Relaxed structures from a DFT study of interstitial H in amorphous In-Zn oxide (In:Zn = 1:2)

They can include metastable forms and reference structures, such as a clean host or a free molecule. Learned potentials proposed many of the starting structures, and made any amorphous part.

A periodic cell (HIn24O84Zn48, charge +1), relaxed in r2SCAN:
157
Lattice="12.443 0 0 0 12.443 0 0 0 12.443" pbc="T T T"
O 6.31 0.452 0.052
O 8.796 5.985 0.107
O 1.492 6.496 0.133
O 8.906 9.579 0.238
O 3.681 10.758 0.309
Zn 7.798 1.798 0.524
In 4.169 0.414 0.595
In 3.731 6.133 0.562
In 11.009 9.438 0.631
O 2.042 0.295 1.018
Zn 0.686 1.673 1.072
O 4.098 8.194 1.079
O 8.588 0.019 1.21
O 11.126 1.946 1.232
O 4.736 2.383 1.171
O 0.68 9.553 1.396
O 11.219 7.482 1.488
Zn 6.053 7.8 1.458
O 6.465 10.383 1.516
O 5.785 5.765 1.558
O 0.775 3.726 1.658
Zn 3.128 3.25 1.786
In 7.847 5.112 1.885
In 0.958 7.513 1.877
In 10.567 12.397 1.861
O 7.595 2.957 2.113
Zn 6.505 12.252 2.058
Zn 11.337 3.574 2.337
In 8.261 9.731 2.343
In 4.124 10.041 2.314
O 7.784 7.716 2.417
O 3.269 5.139 2.469
O 10.296 10.257 2.602
O 9.811 4.801 2.726
O 4.447 12.15 2.7
Zn 5.765 2.505 2.824
O 0.047 12.426 2.857
Zn 10.603 6.545 3.043
Zn 2.409 0.157 3.053
Zn 0.573 10.535 3.098
Zn 1.48 4.769 3.193
O 2.467 2.075 3.259
O 0.067 6.105 3.328
O 2.317 7.655 3.498
Zn 8.342 1.771 3.623
In 5.052 5.439 3.564
O 6.6 0.834 3.69
O 5.135 8.931 3.731
O 2.427 10.76 3.831
O 9.919 0.619 3.958
O 7.182 5.355 4.012
H 7.231 11.56 4.06
O 7.783 10.768 4.245
O 11.44 3.15 4.275
Zn 7.974 7.117 4.291
O 5.024 3.465 4.412
O 0.018 9.234 4.436
Zn 10.576 9.386 4.41
In 11.99 1.105 4.55
Zn 9.579 4.052 4.551
O 9.946 7.505 4.582
Zn 4.892 0.263 4.654
In 0.741 7.32 4.888
In 3.659 8.214 5.004
O 1.845 4.709 5.12
In 2.92 2.763 5.159
O 8.242 2.852 5.239
Zn 6.21 9.657 5.21
Zn 9.167 11.849 5.269
O 4.663 6.344 5.465
Zn 6.638 3.953 5.617
Zn 1.387 10.276 5.64
O 7.342 8.175 5.756
O 0.147 11.84 5.781
O 0.875 2.118 5.908
O 5.592 11.382 5.891
O 3.634 0.959 6.045
In 12.345 4.146 5.981
O 10.042 10.286 6.061
O 10.239 4.811 6.196
Zn 10.489 6.736 6.338
O 1.917 8.429 6.292
Zn 3.289 5.387 6.465
O 12.441 6.304 6.555
O 4.703 8.944 6.664
Zn 6.252 6.917 6.759
Zn 8.637 9.133 6.851
O 8.618 0.112 7.031
Zn 8.09 1.962 6.969
O 3.22 3.603 7.147
In 1.403 0.511 7.188
O 7.246 5.226 7.157
Zn 11.242 11.313 7.185
Zn 6.802 11.949 7.304
O 6.272 2.676 7.363
In 4.247 10.839 7.478
O 2.161 11.002 7.564
Zn 9.095 4.489 7.724
O 9.637 7.708 7.733
Zn 1.307 7.263 7.793
In 4.385 1.963 7.962
O 7.546 10.236 8.039
O 12.223 3.645 8.09
O 3.069 6.453 8.098
O 11.942 0.378 8.232
O 9.183 2.658 8.423
Zn 4.247 7.96 8.354
O 5.265 0.037 8.468
Zn 11.089 2.104 8.539
Zn 1.735 3.415 8.497
O 2.375 1.588 8.714
Zn 6.298 4.179 8.659
O 6.156 7.496 8.735
Zn 8.889 11.398 8.842
Zn 8.172 6.694 8.916
O 10.684 10.56 9.116
O 0.056 7.308 9.256
O 3.979 9.635 9.315
O 9.782 5.402 9.381
In 11.859 5.246 9.464
In 10.563 8.446 9.494
Zn 6.859 9.218 9.547
Zn 2.137 10.332 9.476
O 4.606 3.704 9.614
Zn 3.383 5.33 9.741
O 1.488 4.763 9.917
O 7.151 5.226 10.035
Zn 8.772 1.688 10.129
O 8.553 8.241 10.125
In 11.671 12.069 10.344
O 8.037 12.363 10.271
O 10.746 1.457 10.404
Zn 5.596 12.327 10.389
O 1.306 11.817 10.5
Zn 2.087 1.206 10.617
Zn 5.93 6.534 10.627
O 6.046 10.457 10.841
O 4.033 6.738 10.949
O 4.037 1.069 11.018
Zn 8.733 4.704 11.011
Zn 0.857 7.699 11.093
O 1.981 9.233 11.107
Zn 4.423 2.966 11.43
O 11.318 8.096 11.424
In 4.351 9.102 11.494
O 0.831 2.269 11.612
O 11.479 4.706 11.582
O 8.766 2.888 11.678
Zn 10.883 2.699 11.879
O 6.295 7.943 11.912
In 1.133 4.333 12.029
Zn 8.24 7.83 12.009
In 7.614 11.181 12.09
O 3.216 4.177 12.319
Zn 10.757 6.34 12.426
In 1.516 10.908 12.44
O 11.59 11.399 12.406

A periodic cell (HIn24O84Zn48, charge +1), relaxed in HSE06:
157
Lattice="12.443 0 0 0 12.443 0 0 0 12.443" pbc="T T T"
O 6.309 0.465 0.006
O 8.793 5.984 0.12
O 1.496 6.516 0.158
O 8.884 9.597 0.228
O 3.707 10.761 0.266
Zn 7.801 1.817 0.504
In 4.153 0.425 0.631
In 3.725 6.145 0.571
In 10.986 9.456 0.623
O 2.04 0.249 1.05
Zn 0.693 1.654 1.127
O 4.145 8.193 1.053
O 8.567 0.034 1.233
O 4.725 2.38 1.173
O 11.127 1.953 1.262
Zn 6.093 7.74 1.389
O 0.664 9.575 1.38
O 11.211 7.509 1.486
O 6.449 10.413 1.502
O 5.803 5.745 1.555
O 0.803 3.742 1.695
Zn 3.128 3.269 1.802
In 7.858 5.091 1.895
In 0.931 7.545 1.875
In 10.549 12.406 1.869
Zn 6.548 12.294 2.013
O 7.593 2.959 2.106
In 4.288 10.049 2.23
In 8.238 9.757 2.313
Zn 11.364 3.575 2.371
O 7.778 7.754 2.404
O 3.298 5.162 2.475
O 10.259 10.27 2.583
O 9.813 4.798 2.737
O 4.455 12.132 2.688
Zn 5.762 2.517 2.823
O 0.014 0.003 2.862
Zn 10.597 6.55 3.032
Zn 2.439 0.14 3.084
Zn 0.596 10.561 3.085
Zn 1.507 4.836 3.205
O 2.504 2.06 3.266
O 0.062 6.133 3.325
O 2.284 7.654 3.491
Zn 8.332 1.766 3.629
In 5.071 5.447 3.568
O 6.59 0.838 3.674
O 5.109 8.948 3.74
O 2.403 10.793 3.901
O 9.906 0.613 3.976
O 7.186 5.374 3.998
H 7.208 11.559 4.04
O 7.753 10.769 4.22
O 11.438 3.137 4.301
Zn 7.964 7.145 4.268
O 5.032 3.485 4.41
O 12.438 9.261 4.411
Zn 10.556 9.397 4.385
In 11.967 1.093 4.564
Zn 9.584 4.051 4.567
O 9.937 7.508 4.573
Zn 4.919 0.262 4.66
In 0.706 7.372 4.873
In 3.626 8.234 4.977
O 1.844 4.678 5.126
In 2.901 2.749 5.164
O 8.239 2.85 5.242
Zn 6.185 9.655 5.221
Zn 9.128 11.836 5.273
O 4.644 6.365 5.446
Zn 6.635 3.935 5.627
Zn 1.387 10.307 5.624
O 7.32 8.17 5.754
O 0.12 11.85 5.796
O 0.868 2.099 5.911
O 5.591 11.384 5.916
O 3.665 0.979 6.036
In 12.351 4.149 5.975
O 10.018 10.277 6.047
O 10.253 4.802 6.207
Zn 10.485 6.726 6.32
O 1.892 8.444 6.277
Zn 3.285 5.389 6.456
O 0.001 6.313 6.512
O 4.649 8.971 6.643
Zn 6.253 6.891 6.745
Zn 8.636 9.102 6.842
O 8.579 0.093 7.035
Zn 8.092 1.95 6.973
O 3.227 3.6 7.141
In 1.346 0.516 7.22
O 7.249 5.207 7.168
Zn 11.259 11.258 7.181
O 6.268 2.652 7.382
Zn 6.78 11.915 7.357
In 4.207 10.853 7.451
O 2.144 11.032 7.575
Zn 9.118 4.467 7.736
O 9.639 7.682 7.73
Zn 1.288 7.25 7.769
In 4.373 1.953 7.936
O 7.559 10.212 8.048
O 12.247 3.669 8.077
O 3.057 6.459 8.093
O 11.901 0.359 8.238
Zn 4.234 7.982 8.327
O 9.204 2.631 8.414
O 5.221 0.026 8.489
Zn 11.124 2.116 8.524
Zn 1.754 3.422 8.497
O 2.363 1.582 8.714
Zn 6.291 4.156 8.67
O 6.135 7.489 8.715
Zn 8.945 11.34 8.789
Zn 8.177 6.669 8.912
O 10.762 10.493 9.078
O 0.052 7.275 9.26
O 3.966 9.658 9.314
O 9.804 5.379 9.392
In 11.873 5.224 9.492
In 10.575 8.41 9.482
Zn 2.118 10.355 9.486
O 4.591 3.698 9.622
Zn 6.871 9.195 9.55
Zn 3.37 5.342 9.747
O 1.489 4.743 9.944
O 7.155 5.22 10.031
Zn 8.886 1.67 10.143
O 8.571 8.214 10.11
O 10.873 1.528 10.405
In 11.592 12.051 10.36
Zn 5.335 12.227 10.42
O 8.45 12.262 10.367
O 1.24 11.807 10.52
Zn 2.015 1.199 10.618
Zn 5.923 6.532 10.596
O 6.068 10.479 10.82
Zn 8.729 4.701 11.019
O 4.033 6.741 10.96
O 3.956 1.056 11.063
Zn 0.85 7.709 11.099
O 1.988 9.234 11.11
Zn 4.396 2.962 11.433
O 11.312 8.108 11.421
In 4.346 9.083 11.469
O 11.508 4.726 11.605
O 0.869 2.292 11.694
O 8.793 2.882 11.67
Zn 10.932 2.713 11.912
O 6.305 7.959 11.855
Zn 8.253 7.839 11.993
In 7.644 11.226 12.039
In 1.148 4.345 12.067
O 3.225 4.203 12.333
Zn 10.753 6.356 12.427
In 1.531 10.901 12.439
O 11.534 11.408 12.412

A periodic cell (HIn24O84Zn48, charge +1), relaxed in r2SCAN:
157
Lattice="12.443 0 0 0 12.443 0 0 0 12.443" pbc="T T T"
O 8.837 6.013 0.042
O 11.526 11.484 0
O 1.515 6.511 0.141
O 8.938 9.607 0.218
O 3.741 10.762 0.294
Zn 7.707 1.823 0.515
In 3.743 6.131 0.55
In 11.05 9.495 0.604
In 4.365 0.354 0.65
O 2.136 0.276 1.077
O 4.096 8.191 1.056
Zn 0.692 1.602 1.188
O 4.781 2.362 1.16
O 11.098 1.974 1.267
O 8.445 0.089 1.35
O 0.72 9.612 1.374
O 11.25 7.533 1.481
Zn 6.052 7.831 1.46
O 6.486 10.398 1.456
O 5.799 5.786 1.603
O 0.795 3.721 1.715
Zn 3.136 3.22 1.769
In 7.896 5.159 1.768
In 10.488 0.002 1.869
In 0.996 7.573 1.868
O 7.576 3.04 2.096
Zn 11.35 3.597 2.334
In 8.319 9.677 2.282
In 4.126 10.025 2.303
O 3.273 5.124 2.448
O 7.833 7.65 2.352
O 10.346 10.305 2.561
O 9.817 4.822 2.739
Zn 6.734 11.945 2.675
O 4.571 12.102 2.742
O 0.013 0.065 2.829
Zn 5.754 2.522 2.824
Zn 10.645 6.558 3.016
Zn 2.541 0.154 3.073
Zn 0.574 10.628 3.061
Zn 1.5 4.797 3.206
O 2.559 2.062 3.275
O 0.105 6.146 3.314
O 2.361 7.671 3.498
Zn 8.322 1.868 3.625
In 5.005 5.461 3.563
O 5.164 8.886 3.691
O 6.55 1.036 3.843
O 2.448 10.768 3.809
O 7.245 5.484 3.934
O 9.867 0.69 3.992
O 7.738 10.72 4.03
O 11.483 3.172 4.287
Zn 8.066 7.284 4.254
O 5.015 3.524 4.448
O 0.042 9.287 4.388
Zn 10.595 9.454 4.37
H 7.561 4.726 4.461
In 11.954 1.098 4.573
Zn 9.7 4.018 4.571
O 10.012 7.537 4.563
Zn 4.943 0.309 4.751
In 0.751 7.384 4.865
In 3.702 8.229 5.021
O 1.875 4.698 5.131
Zn 6.315 9.738 5.052
Zn 8.936 11.797 5.124
In 2.884 2.739 5.197
O 8.139 3.059 5.219
O 4.671 6.334 5.453
Zn 1.409 10.297 5.616
O 7.324 8.181 5.743
O 0.155 11.834 5.759
O 0.865 2.106 5.927
Zn 6.311 3.698 5.899
O 5.573 11.332 5.91
In 12.38 4.179 5.992
O 9.976 10.322 5.986
O 3.656 0.977 6.088
O 10.248 4.824 6.223
Zn 10.511 6.751 6.328
O 1.931 8.454 6.285
Zn 3.302 5.382 6.477
O 0.019 6.337 6.518
O 4.721 8.874 6.707
Zn 6.253 6.927 6.767
Zn 8.638 9.137 6.821
O 8.559 0.111 6.94
Zn 8.163 1.971 6.897
O 7.112 5.138 7.139
Zn 11.194 11.308 7.11
In 1.326 0.492 7.243
O 3.25 3.593 7.174
Zn 6.772 11.959 7.316
O 6.279 2.535 7.491
In 4.244 10.77 7.482
O 2.162 11.009 7.577
Zn 9.033 4.498 7.705
O 9.62 7.697 7.713
Zn 1.327 7.27 7.776
In 4.329 1.907 8.04
O 7.559 10.248 8.028
O 12.259 3.691 8.073
O 3.072 6.428 8.114
O 11.825 0.388 8.17
O 9.174 2.652 8.401
Zn 4.26 7.926 8.406
Zn 11.106 2.157 8.473
Zn 1.747 3.419 8.518
O 5.229 12.43 8.496
Zn 6.293 4.12 8.746
O 2.309 1.575 8.756
O 6.197 7.496 8.752
Zn 8.942 11.332 8.778
Zn 8.201 6.705 8.95
O 10.789 10.488 8.999
O 0.086 7.287 9.252
O 3.965 9.621 9.337
O 9.795 5.386 9.355
In 11.877 5.239 9.489
In 10.61 8.437 9.458
Zn 6.9 9.228 9.548
Zn 2.096 10.355 9.487
O 4.596 3.634 9.651
Zn 3.388 5.29 9.765
O 1.499 4.733 9.96
O 7.18 5.219 10.043
O 8.599 8.258 10.113
Zn 8.925 1.663 10.166
O 10.929 1.636 10.36
In 11.461 12.073 10.363
Zn 5.413 12.305 10.417
O 1.159 11.809 10.487
O 8.826 12.184 10.466
Zn 5.959 6.532 10.63
Zn 1.965 1.185 10.674
O 6.112 10.49 10.806
O 4.06 6.711 10.935
Zn 8.786 4.669 10.985
O 3.887 1.012 11.089
Zn 0.888 7.721 11.092
O 2.006 9.258 11.123
O 11.357 8.133 11.407
Zn 4.396 2.883 11.464
In 4.39 9.119 11.483
O 11.504 4.751 11.604
O 8.787 2.875 11.687
O 0.832 2.277 11.757
Zn 10.962 2.724 11.921
O 6.312 7.945 11.912
Zn 8.263 7.877 11.987
O 6.366 0.577 12.078
In 1.146 4.336 12.084
In 7.632 11.27 12.116
O 3.237 4.167 12.333
Zn 10.797 6.402 12.409
In 1.559 10.97 12.421

A periodic cell (HIn24O84Zn48, charge +1), relaxed in HSE06:
157
Lattice="12.443 0 0 0 12.443 0 0 0 12.443" pbc="T T T"
O 8.834 6.01 0.061
O 1.515 6.519 0.144
O 8.948 9.614 0.213
O 3.729 10.758 0.313
Zn 7.728 1.818 0.514
In 3.74 6.146 0.553
In 11.047 9.495 0.596
In 4.363 0.348 0.655
O 2.122 0.271 1.061
O 4.095 8.199 1.055
Zn 0.689 1.608 1.163
O 4.757 2.353 1.165
O 8.47 0.09 1.342
O 11.106 1.969 1.263
O 0.715 9.609 1.364
O 6.515 10.4 1.441
O 11.256 7.539 1.472
Zn 6.051 7.854 1.469
O 5.809 5.802 1.62
O 0.804 3.731 1.709
Zn 3.134 3.237 1.772
In 7.897 5.157 1.778
In 10.493 0.004 1.872
In 0.992 7.577 1.858
O 7.575 3.049 2.087
Zn 11.359 3.584 2.342
In 8.33 9.695 2.268
In 4.051 10.02 2.325
O 3.28 5.146 2.447
O 7.833 7.684 2.362
O 10.35 10.308 2.553
O 9.821 4.823 2.742
Zn 6.716 11.928 2.67
O 4.559 12.085 2.735
O 0 0.068 2.839
Zn 5.756 2.52 2.815
Zn 2.528 0.169 3.049
Zn 10.655 6.56 3.008
Zn 0.55 10.625 3.049
Zn 1.507 4.811 3.206
O 2.561 2.072 3.282
O 0.122 6.17 3.305
O 2.351 7.712 3.489
Zn 8.311 1.863 3.627
In 5.012 5.451 3.557
O 5.122 8.914 3.695
O 6.544 1.028 3.825
O 2.425 10.78 3.783
O 7.254 5.484 3.933
O 9.873 0.693 3.996
O 7.743 10.716 4.021
O 11.493 3.165 4.296
Zn 8.073 7.29 4.253
O 5.027 3.534 4.439
H 7.575 4.726 4.448
O 0.031 9.301 4.397
Zn 10.585 9.454 4.374
In 11.951 1.094 4.577
Zn 9.713 4.021 4.578
O 10.017 7.533 4.561
Zn 4.951 0.298 4.753
In 0.748 7.412 4.848
In 3.702 8.21 5.029
Zn 6.311 9.74 5.032
O 1.869 4.675 5.131
Zn 8.932 11.798 5.126
In 2.871 2.73 5.201
O 8.149 3.059 5.216
O 4.665 6.327 5.435
Zn 1.413 10.307 5.601
O 7.32 8.187 5.738
O 0.157 11.841 5.767
O 0.858 2.093 5.933
Zn 6.326 3.702 5.896
O 5.561 11.318 5.92
In 12.385 4.176 5.993
O 9.97 10.325 5.991
O 3.669 0.993 6.076
O 10.269 4.822 6.227
Zn 10.521 6.75 6.328
O 1.929 8.457 6.269
Zn 3.302 5.374 6.474
O 0.032 6.342 6.481
O 4.7 8.863 6.715
Zn 6.26 6.932 6.769
Zn 8.637 9.13 6.829
O 8.538 0.106 6.94
Zn 8.154 1.965 6.904
Zn 11.201 11.298 7.113
In 1.321 0.489 7.249
O 3.251 3.585 7.166
O 7.125 5.143 7.153
Zn 6.765 11.931 7.325
O 6.271 2.54 7.487
In 4.246 10.755 7.491
O 2.178 11.021 7.572
Zn 9.057 4.485 7.709
O 9.632 7.696 7.718
Zn 1.317 7.256 7.759
In 4.328 1.902 8.019
O 7.565 10.238 8.044
O 12.262 3.697 8.072
O 3.064 6.424 8.109
O 11.838 0.374 8.179
O 9.188 2.638 8.393
Zn 4.255 7.922 8.42
Zn 11.119 2.147 8.484
Zn 1.751 3.414 8.517
O 5.217 12.427 8.496
O 2.316 1.57 8.746
Zn 6.283 4.123 8.748
O 6.192 7.491 8.756
Zn 8.942 11.327 8.794
Zn 8.2 6.69 8.961
O 10.786 10.484 9.016
O 0.073 7.275 9.244
O 3.968 9.621 9.349
O 9.804 5.377 9.36
In 11.88 5.234 9.496
In 10.602 8.432 9.461
Zn 2.112 10.367 9.493
O 4.588 3.629 9.648
Zn 6.902 9.219 9.561
Zn 3.381 5.292 9.775
O 1.494 4.729 9.962
O 7.176 5.214 10.053
O 8.604 8.24 10.117
Zn 8.931 1.656 10.165
O 10.931 1.6 10.363
In 11.484 12.058 10.362
Zn 5.416 12.307 10.422
O 1.165 11.808 10.497
O 8.768 12.189 10.465
Zn 5.961 6.539 10.636
Zn 1.975 1.182 10.671
O 6.106 10.488 10.818
O 4.064 6.706 10.945
Zn 8.778 4.671 10.995
O 3.889 1.008 11.105
Zn 0.886 7.73 11.086
O 2.006 9.265 11.126
O 11.354 8.137 11.399
Zn 4.386 2.884 11.468
In 4.402 9.136 11.501
O 11.518 4.755 11.6
O 0.84 2.294 11.742
O 8.802 2.871 11.681
Zn 10.971 2.715 11.91
O 6.309 7.954 11.914
Zn 8.26 7.885 11.996
O 6.356 0.57 12.105
In 1.153 4.343 12.084
In 7.625 11.274 12.124
O 3.238 4.189 12.333
Zn 10.794 6.405 12.403
In 1.56 10.962 12.42
O 11.528 11.469 12.43

A periodic cell (HIn24O84Zn48, charge -1), relaxed in r2SCAN:
157
Lattice="12.443 0 0 0 12.443 0 0 0 12.443" pbc="T T T"
Zn 10.777 6.378 0.004
In 1.532 10.997 0.031
O 8.823 6.001 0.1
O 1.513 6.539 0.147
O 8.923 9.586 0.235
O 3.728 10.819 0.301
Zn 7.7 1.841 0.531
In 3.749 6.189 0.539
In 4.388 0.393 0.657
In 11.061 9.463 0.671
O 2.115 0.37 1.083
Zn 0.724 1.743 1.091
O 4.912 2.392 1.109
O 4.069 8.248 1.055
O 8.494 0.089 1.328
O 11.147 1.934 1.266
O 0.772 9.594 1.44
O 11.277 7.5 1.513
Zn 6.022 7.822 1.532
O 6.472 10.475 1.486
O 0.691 3.804 1.629
O 5.785 5.801 1.568
Zn 3.331 3.344 1.685
In 7.856 5.189 1.911
In 1.005 7.53 1.939
In 10.529 12.391 1.89
O 7.628 3.024 2.117
In 8.289 9.626 2.31
In 4.196 10.073 2.316
Zn 11.324 3.59 2.36
O 3.301 5.188 2.408
O 7.841 7.61 2.38
O 10.299 10.238 2.574
Zn 6.843 11.994 2.656
O 9.813 4.828 2.756
O 4.41 12.179 2.759
O 12.431 12.307 2.849
Zn 5.799 2.606 2.862
Zn 2.442 0.431 3.037
Zn 10.645 6.559 3.067
O 2.532 2.414 3.165
Zn 1.534 4.714 3.168
Zn 0.87 10.563 3.188
O 0.07 6.059 3.361
O 2.371 7.42 3.538
Zn 8.364 1.832 3.641
In 5.016 5.552 3.589
O 5.279 8.787 3.592
O 6.545 1.034 3.795
O 9.91 0.636 3.973
O 7.157 5.401 4.045
O 2.712 10.191 4.003
O 7.756 10.744 4.029
O 11.458 3.099 4.286
Zn 7.997 7.13 4.32
O 5.025 3.576 4.432
O 0.081 9.18 4.382
Zn 10.644 9.418 4.37
H 1.989 0.134 4.504
In 12.049 1.024 4.538
Zn 9.62 4.05 4.56
O 9.959 7.522 4.592
Zn 4.913 0.308 4.695
In 0.793 7.249 4.921
In 3.638 8.393 4.917
Zn 6.32 9.732 4.996
O 1.844 4.724 5.131
Zn 8.997 11.783 5.133
In 2.945 2.788 5.167
O 8.254 2.911 5.272
O 4.624 6.433 5.477
Zn 6.656 4.032 5.622
O 7.319 8.216 5.74
Zn 1.355 10.211 5.74
O 0.118 11.759 5.84
O 0.887 2.102 5.921
O 5.581 11.337 5.863
In 12.361 4.128 5.971
O 9.996 10.296 5.987
O 3.763 1.071 6.09
O 10.256 4.802 6.21
Zn 10.507 6.731 6.332
O 1.886 8.399 6.358
Zn 3.284 5.438 6.461
O 12.44 6.279 6.595
Zn 6.157 7.031 6.743
O 4.666 8.924 6.674
Zn 8.653 9.123 6.803
O 8.589 0.092 6.969
Zn 8.083 1.947 6.96
In 1.338 0.503 7.23
O 3.22 3.652 7.165
O 7.274 5.33 7.21
Zn 11.192 11.271 7.17
Zn 6.798 11.911 7.261
O 6.299 2.739 7.368
In 4.258 10.824 7.466
O 2.18 11.034 7.598
Zn 9.108 4.453 7.727
O 9.639 7.703 7.716
Zn 1.296 7.249 7.835
In 4.405 2.003 7.959
O 7.573 10.23 8.034
O 12.246 3.659 8.083
O 3.066 6.448 8.138
O 11.854 0.373 8.225
O 9.175 2.616 8.438
Zn 4.194 7.987 8.379
O 5.291 0.045 8.464
Zn 11.111 2.131 8.518
Zn 1.751 3.425 8.502
O 2.37 1.587 8.717
Zn 6.325 4.206 8.675
Zn 8.141 6.67 8.838
O 6.122 7.534 8.753
Zn 8.944 11.342 8.774
O 10.782 10.466 9.034
O 0.057 7.288 9.304
O 3.97 9.681 9.344
O 9.787 5.383 9.372
In 11.866 5.23 9.479
In 10.565 8.407 9.495
Zn 2.111 10.398 9.515
O 4.625 3.673 9.614
Zn 6.891 9.22 9.551
Zn 3.406 5.313 9.755
O 1.503 4.763 9.931
O 7.142 5.24 10.072
O 8.549 8.186 10.108
Zn 8.931 1.655 10.201
O 10.933 1.624 10.417
In 11.483 12.065 10.38
Zn 5.446 12.331 10.393
O 1.188 11.845 10.522
O 8.84 12.173 10.472
Zn 2.02 1.207 10.626
Zn 5.951 6.585 10.638
O 6.122 10.507 10.806
O 4.045 6.76 10.931
Zn 8.744 4.708 11.015
O 3.93 1.034 11.089
Zn 0.862 7.754 11.129
O 1.987 9.291 11.138
Zn 4.446 2.912 11.412
O 11.322 8.131 11.446
In 4.381 9.156 11.497
O 11.496 4.754 11.594
O 0.897 2.336 11.667
O 8.786 2.893 11.696
Zn 10.915 2.766 11.95
Zn 8.244 7.846 12.006
O 6.293 7.979 11.957
O 6.402 0.576 12.067
In 1.162 4.387 12.052
In 7.655 11.265 12.12
O 3.277 4.206 12.28
O 11.569 11.421 12.439

A periodic cell (HIn24O84Zn48, charge -1), relaxed in HSE06:
157
Lattice="12.443 0 0 0 12.443 0 0 0 12.443" pbc="T T T"
In 1.544 10.984 0.031
O 8.821 5.998 0.114
O 1.509 6.542 0.154
O 8.921 9.596 0.228
O 3.731 10.812 0.306
Zn 7.711 1.836 0.531
In 3.744 6.197 0.544
In 4.376 0.393 0.661
In 11.051 9.469 0.66
O 4.083 8.248 1.045
O 2.111 0.343 1.089
Zn 0.724 1.726 1.089
O 4.889 2.387 1.113
O 8.502 0.085 1.328
O 11.149 1.933 1.269
O 0.763 9.591 1.423
O 11.275 7.513 1.502
Zn 6.032 7.821 1.513
O 6.481 10.467 1.48
O 0.716 3.802 1.639
O 5.798 5.805 1.577
Zn 3.324 3.361 1.696
In 7.86 5.181 1.923
In 0.991 7.539 1.926
In 10.522 12.397 1.9
O 7.627 3.029 2.112
In 8.291 9.643 2.297
In 4.191 10.071 2.313
Zn 11.347 3.578 2.375
O 3.318 5.209 2.413
O 7.841 7.64 2.377
O 10.293 10.242 2.56
Zn 6.839 11.988 2.652
O 9.819 4.823 2.759
O 4.426 12.166 2.753
O 12.411 12.316 2.846
Zn 5.798 2.601 2.854
Zn 2.479 0.431 3.049
Zn 10.645 6.56 3.054
O 2.568 2.403 3.179
Zn 1.547 4.753 3.173
Zn 0.848 10.567 3.166
O 0.075 6.084 3.351
O 2.346 7.441 3.529
Zn 8.359 1.83 3.642
In 5.035 5.547 3.588
O 5.254 8.805 3.598
O 6.547 1.034 3.787
O 9.914 0.638 3.979
O 7.168 5.416 4.036
O 2.699 10.194 3.978
O 7.757 10.741 4.02
O 11.473 3.089 4.298
Zn 7.999 7.151 4.308
O 5.04 3.589 4.427
O 0.066 9.208 4.382
Zn 10.63 9.426 4.368
H 1.933 0.127 4.503
In 12.065 1.018 4.539
Zn 9.638 4.048 4.569
O 9.966 7.522 4.586
Zn 4.938 0.309 4.711
In 0.771 7.293 4.902
In 3.624 8.394 4.906
Zn 6.315 9.733 4.989
O 1.841 4.701 5.132
Zn 8.989 11.786 5.137
In 2.937 2.786 5.171
O 8.263 2.913 5.27
O 4.62 6.436 5.46
Zn 6.664 4.024 5.62
O 7.319 8.221 5.739
Zn 1.374 10.234 5.716
O 0.883 2.094 5.934
O 5.58 11.331 5.88
O 0.114 11.768 5.853
In 12.369 4.127 5.971
O 9.99 10.301 5.992
O 3.776 1.089 6.077
O 10.276 4.799 6.215
Zn 10.51 6.729 6.329
O 1.873 8.411 6.341
Zn 3.282 5.438 6.452
O 0.006 6.286 6.554
Zn 6.166 7.021 6.73
O 4.637 8.93 6.663
Zn 8.653 9.118 6.813
O 8.569 0.087 6.976
Zn 8.089 1.946 6.961
In 1.33 0.503 7.237
O 3.226 3.65 7.16
O 7.28 5.318 7.213
Zn 11.194 11.266 7.175
Zn 6.79 11.892 7.288
O 6.298 2.723 7.382
In 4.256 10.817 7.468
O 2.193 11.052 7.596
Zn 9.128 4.447 7.731
O 9.652 7.702 7.721
Zn 1.282 7.241 7.812
In 4.401 2 7.946
O 12.248 3.67 8.084
O 3.053 6.449 8.131
O 7.578 10.22 8.051
O 11.868 0.362 8.241
O 9.192 2.608 8.431
Zn 4.193 7.986 8.366
O 5.271 0.039 8.47
Zn 11.126 2.126 8.531
Zn 1.756 3.425 8.495
O 2.371 1.586 8.71
Zn 6.317 4.198 8.678
O 6.116 7.526 8.741
Zn 8.145 6.657 8.848
Zn 8.94 11.34 8.792
O 10.777 10.467 9.052
O 0.046 7.277 9.296
O 3.973 9.675 9.346
O 9.8 5.374 9.379
In 11.871 5.224 9.494
In 10.561 8.404 9.496
Zn 2.129 10.407 9.519
O 4.615 3.672 9.615
Zn 6.89 9.208 9.561
Zn 3.393 5.32 9.759
O 1.496 4.753 9.941
O 7.142 5.236 10.071
O 8.557 8.173 10.107
Zn 8.933 1.652 10.196
O 10.932 1.59 10.423
In 11.513 12.054 10.38
Zn 5.438 12.326 10.403
O 1.198 11.839 10.535
O 8.765 12.184 10.47
Zn 2.025 1.206 10.625
Zn 5.947 6.586 10.627
O 6.113 10.501 10.815
O 4.046 6.75 10.944
Zn 8.736 4.709 11.024
O 3.928 1.036 11.104
Zn 0.861 7.759 11.125
O 1.991 9.292 11.139
Zn 4.433 2.918 11.42
O 11.318 8.137 11.437
In 4.389 9.161 11.502
O 11.508 4.752 11.598
O 0.902 2.338 11.674
O 8.793 2.888 11.691
Zn 10.919 2.75 11.947
O 6.295 7.981 11.938
Zn 8.245 7.85 12.008
O 6.384 0.564 12.098
In 1.164 4.382 12.062
In 7.639 11.268 12.124
O 3.27 4.222 12.289
Zn 10.775 6.381 12.441
O 11.564 11.411 12.424
